Relaxed structures: Pm-3m LaB6(111) on Fm-3m Li2S(111)

3 cells of LaB6(111) on 7 of Li2S(111), with [11-2] along [2-31]; the film is strained by +4.2% and +4.2% in the plane and −2.6% along its normal. The learned potential PET-MAD placed the film on the substrate, for up to three pairs of terminations. DFT then relaxed up to 6 Å on each side of the interface, with the rest of the substrate held and the rest of the film rigid, and the same atoms of each slab alone.

The interface (90 B, 15 La, 84 Li and 42 S atoms), relaxed in r2SCAN+rVV10:
231
Lattice="-2.001 10.3977 0 -8.0042 -6.9318 0 0 0 43.2" pbc="T T F"
Li -6 -3.464 6.686
Li -8.001 0.002 6.686
Li -3.998 0.002 6.686
Li -10.002 3.468 6.686
Li -6 3.468 6.686
Li -1.997 3.468 6.686
Li -3.998 6.934 6.686
S -8.001 -2.309 7.346
S -3.998 -2.309 7.346
S -6 1.157 7.346
S -1.998 1.157 7.346
S -8.001 4.623 7.346
S -3.998 4.623 7.346
S -1.997 8.089 7.346
Li -8 -4.619 8.191
Li -5.999 -1.153 8.191
Li -1.997 -1.153 8.191
Li -8 2.313 8.191
Li -3.998 2.313 8.191
Li -5.999 5.779 8.191
Li -1.997 5.779 8.191
Li -8.003 -2.311 9.803
Li -4.001 -2.311 9.803
Li -6.002 1.155 9.803
Li -2 1.155 9.803
Li -8.003 4.621 9.803
Li -4.001 4.621 9.803
Li -2 8.086 9.803
S -8.003 -4.621 10.63
S -6.002 -1.155 10.63
S -2 -1.155 10.63
S -8.003 2.311 10.63
S -4.001 2.311 10.63
S -6.002 5.777 10.63
S -2 5.777 10.63
Li -6.003 -3.466 11.431
Li -8.004 0 11.431
Li -4.002 0 11.431
Li 0 0 11.431
Li -6.003 3.466 11.431
Li -2.001 3.466 11.431
Li -4.002 6.932 11.431
Li -8.004 -4.621 13.065
Li -6.003 -1.155 13.065
Li -2.001 -1.155 13.065
Li -8.004 2.311 13.065
Li -4.002 2.311 13.065
Li -6.003 5.777 13.065
Li -2.001 5.777 13.065
S -6.003 -3.466 13.881
S -8.004 0 13.881
S -4.002 0 13.881
S 0 0 13.881
S -6.003 3.466 13.881
S -2.001 3.466 13.881
S -4.002 6.932 13.881
Li -8.004 -2.311 14.698
Li -4.002 -2.311 14.698
Li -6.003 1.155 14.698
Li -2.001 1.155 14.698
Li -8.004 4.621 14.698
Li -4.002 4.621 14.698
Li -2.001 8.087 14.698
Li -6.003 -3.466 16.332
Li -8.004 0 16.332
Li -4.002 0 16.332
Li 0 0 16.332
Li -6.003 3.466 16.332
Li -2.001 3.466 16.332
Li -4.002 6.932 16.332
S -8.004 -2.311 17.149
S -4.002 -2.311 17.149
S -6.003 1.155 17.149
S -2.001 1.155 17.149
S -8.004 4.621 17.149
S -4.002 4.621 17.149
S -2.001 8.087 17.149
Li -8.004 -4.621 17.966
Li -6.003 -1.155 17.966
Li -2.001 -1.155 17.966
Li -8.004 2.311 17.966
Li -4.002 2.311 17.966
Li -6.003 5.777 17.966
Li -2.001 5.777 17.966
Li -8.004 -2.311 19.6
Li -4.002 -2.311 19.6
Li -6.003 1.155 19.6
Li -2.001 1.155 19.6
Li -8.004 4.621 19.6
Li -4.002 4.621 19.6
Li -2.001 8.087 19.6
S -8.01 -4.638 20.328
S -2.014 -1.153 20.409
S -5.991 -1.139 20.439
S -4.03 2.306 20.436
S -6 5.748 20.42
S -1.991 5.811 20.383
S -7.997 2.316 20.503
Li -2.014 3.488 21.099
Li -5.997 -3.481 21.153
Li -4.042 6.941 21.239
Li -2.021 10.358 21.237
Li -7.984 0.021 21.293
Li -3.968 0.012 21.27
Li -6.013 3.463 21.285
Li -8.035 -4.715 22.663
Li -2.085 5.866 22.794
Li -2.036 -1.168 22.88
Li -5.896 -1.107 22.898
Li -4.042 2.333 22.911
Li -6.051 5.705 22.933
Li -7.989 2.443 23.111
S -1.977 3.546 23.422
S -6.075 -3.537 23.506
Li -7.989 -2.362 23.622
S -0.146 0.052 23.702
S -4.026 6.955 23.665
S -7.971 -0.085 23.822
S -3.92 -0.016 23.846
S -5.959 3.483 23.99
Li -4.128 -2.456 24.441
Li -2.038 1.44 24.374
Li -3.811 4.675 24.504
Li -2.011 8.115 24.488
Li -5.896 1.044 24.876
Li -6.868 -5.305 24.98
B -5.647 -3.418 26.627
B -4.037 -3.092 26.718
B -5.109 -1.858 26.686
B -8.06 1.524 26.696
B -3.661 2.355 26.651
B -2.052 2.659 26.672
B -9.132 2.764 26.654
B -3.132 3.904 26.721
B -1.66 8.149 26.765
La -8.303 -1.455 26.906
La -2.379 -0.575 26.906
La -6.197 4.072 26.915
B -7.41 -6.109 27.311
B -6.822 -4.425 27.302
B -5.419 -0.345 27.337
B -6.591 1.019 27.34
B -4.834 1.347 27.317
B -0.582 2.178 27.315
B -3.415 5.435 27.347
B -4.586 6.783 27.368
B -2.832 7.119 27.363
B -6.62 -5.444 28.763
B -7.79 -4.066 28.753
B -6.396 -0.004 28.782
B -4.628 0.341 28.779
B -0.392 1.155 28.756
B -5.798 1.703 28.779
B -4.395 5.762 28.807
B -2.629 6.103 28.81
B -3.803 7.467 28.811
La -4.953 -2.788 29.366
La -8.975 1.838 29.383
La -2.928 3 29.364
B -8.068 -2.654 29.686
B -2.075 -1.501 29.701
B -7.491 -0.946 29.698
B -3.261 -0.14 29.692
B -1.487 0.209 29.685
B -6.074 3.122 29.699
B -7.263 4.477 29.694
B -5.491 4.819 29.708
B -1.255 5.635 29.703
B -7.286 -1.969 31.142
B -3.063 -1.166 31.142
B -1.286 -0.803 31.144
B -8.483 -0.607 31.144
B -2.48 0.553 31.136
B -7.068 3.451 31.142
B -1.053 4.601 31.14
B -6.489 5.166 31.144
B -5.293 3.806 31.15
La -7.608 -5.098 31.618
La -5.607 0.678 31.618
La -3.606 6.455 31.618
B -4.773 -3.803 32.061
B -5.909 -2.432 32.062
B -4.15 -2.131 32.064
B -8.775 0.818 32.061
B -2.772 1.974 32.061
B -8.152 2.49 32.064
B -3.907 3.345 32.062
B -2.149 3.645 32.064
B -1.906 9.121 32.062
B -5.734 -3.469 33.508
B -3.958 -3.132 33.506
B -5.137 -1.763 33.507
B -7.96 1.489 33.506
B -3.733 2.307 33.508
B -1.957 2.645 33.506
B -9.139 2.858 33.507
B -3.136 4.013 33.507
B -1.732 8.084 33.508
La -8.271 -1.643 33.865
La -2.268 -0.488 33.865
La -6.27 4.133 33.865
B -7.416 -6.106 34.442
B -6.838 -4.425 34.445
B -5.415 -0.33 34.442
B -6.581 1.01 34.442
B -4.837 1.352 34.445
B -0.578 2.166 34.442
B -3.414 5.447 34.442
B -4.58 6.787 34.442
B -2.836 7.128 34.445
B -6.644 -5.434 35.919
B -7.808 -4.095 35.921
B -6.388 0.005 35.918
B -4.643 0.343 35.919
B -0.385 1.16 35.918
B -5.807 1.682 35.921
B -4.387 5.782 35.918
B -2.642 6.12 35.919
B -3.806 7.459 35.921
La -4.922 -2.79 36.182
La -8.924 1.832 36.182
La -2.921 2.987 36.182
B -8.105 -2.563 36.563
B -2.102 -1.408 36.563
B -7.564 -1.016 36.562
B -3.174 -0.17 36.567
B -1.561 0.14 36.562
B -6.104 3.213 36.563
B -7.176 4.451 36.567
B -5.563 4.761 36.562
B -1.173 5.607 36.567

The strained slab of Pm-3m LaB6(111) alone (90 B and 15 La atoms), relaxed in r2SCAN+rVV10:
105
Lattice="-2.001 10.3977 0 -8.0042 -6.9318 0 0 0 23.04" pbc="T T F"
B -5.677 -3.405 6.561
B -4.061 -3.09 6.574
B -5.14 -1.848 6.56
B -8.063 1.531 6.574
B -3.676 2.371 6.561
B -2.06 2.686 6.574
B -9.142 2.773 6.56
B -3.139 3.929 6.56
B -1.675 8.148 6.561
La -8.298 -1.627 6.949
La -2.295 -0.471 6.949
La -6.297 4.15 6.949
B -7.431 -6.106 7.23
B -6.843 -4.419 7.231
B -5.43 -0.33 7.23
B -6.604 1.025 7.247
B -4.842 1.357 7.23
B -0.601 2.18 7.247
B -3.429 5.447 7.23
B -4.603 6.801 7.247
B -2.841 7.134 7.231
B -6.639 -5.438 8.694
B -7.812 -4.069 8.695
B -6.408 -0.001 8.694
B -4.638 0.339 8.694
B -0.405 1.154 8.694
B -5.811 1.707 8.695
B -4.407 5.776 8.694
B -2.637 6.115 8.694
B -3.81 7.484 8.695
La -4.963 -2.78 9.273
La -8.965 1.841 9.273
La -2.962 2.996 9.273
B -8.087 -2.654 9.619
B -2.084 -1.499 9.62
B -7.502 -0.941 9.619
B -3.275 -0.135 9.617
B -1.499 0.214 9.619
B -6.086 3.123 9.619
B -7.277 4.486 9.618
B -5.501 4.836 9.619
B -1.274 5.641 9.617
B -7.304 -1.96 11.067
B -3.074 -1.165 11.063
B -1.301 -0.804 11.067
B -8.499 -0.601 11.063
B -2.495 0.554 11.063
B -7.076 3.457 11.063
B -5.303 3.817 11.067
B -1.073 4.612 11.063
B -6.498 5.175 11.063
La -7.621 -5.093 11.533
La -5.62 0.684 11.533
La -3.619 6.46 11.533
B -4.786 -3.797 11.976
B -5.921 -2.426 11.977
B -4.163 -2.126 11.979
B -8.788 0.824 11.976
B -2.784 1.979 11.976
B -8.165 2.495 11.979
B -3.92 3.35 11.977
B -2.162 3.651 11.979
B -1.919 9.127 11.977
B -5.747 -3.464 13.423
B -3.971 -3.126 13.421
B -5.15 -1.758 13.422
B -7.973 1.495 13.421
B -3.746 2.313 13.423
B -1.97 2.65 13.421
B -9.152 2.864 13.422
B -3.149 4.019 13.422
B -1.745 8.089 13.423
La -8.284 -1.637 13.78
La -2.281 -0.482 13.78
La -6.283 4.139 13.78
B -7.429 -6.101 14.357
B -6.851 -4.419 14.36
B -5.428 -0.324 14.357
B -6.594 1.016 14.357
B -4.85 1.357 14.36
B -0.591 2.171 14.357
B -3.427 5.453 14.357
B -4.593 6.793 14.357
B -2.849 7.134 14.36
B -6.657 -5.428 15.834
B -7.821 -4.089 15.836
B -6.401 0.011 15.833
B -4.656 0.349 15.834
B -0.398 1.166 15.833
B -5.82 1.688 15.836
B -4.4 5.787 15.833
B -2.655 6.125 15.834
B -3.819 7.464 15.836
La -4.935 -2.784 16.097
La -8.937 1.837 16.097
La -2.934 2.993 16.097
B -8.118 -2.558 16.478
B -2.115 -1.403 16.478
B -7.577 -1.01 16.477
B -3.187 -0.164 16.482
B -1.574 0.145 16.477
B -6.117 3.219 16.478
B -7.189 4.457 16.482
B -5.576 4.766 16.477
B -1.186 5.612 16.482
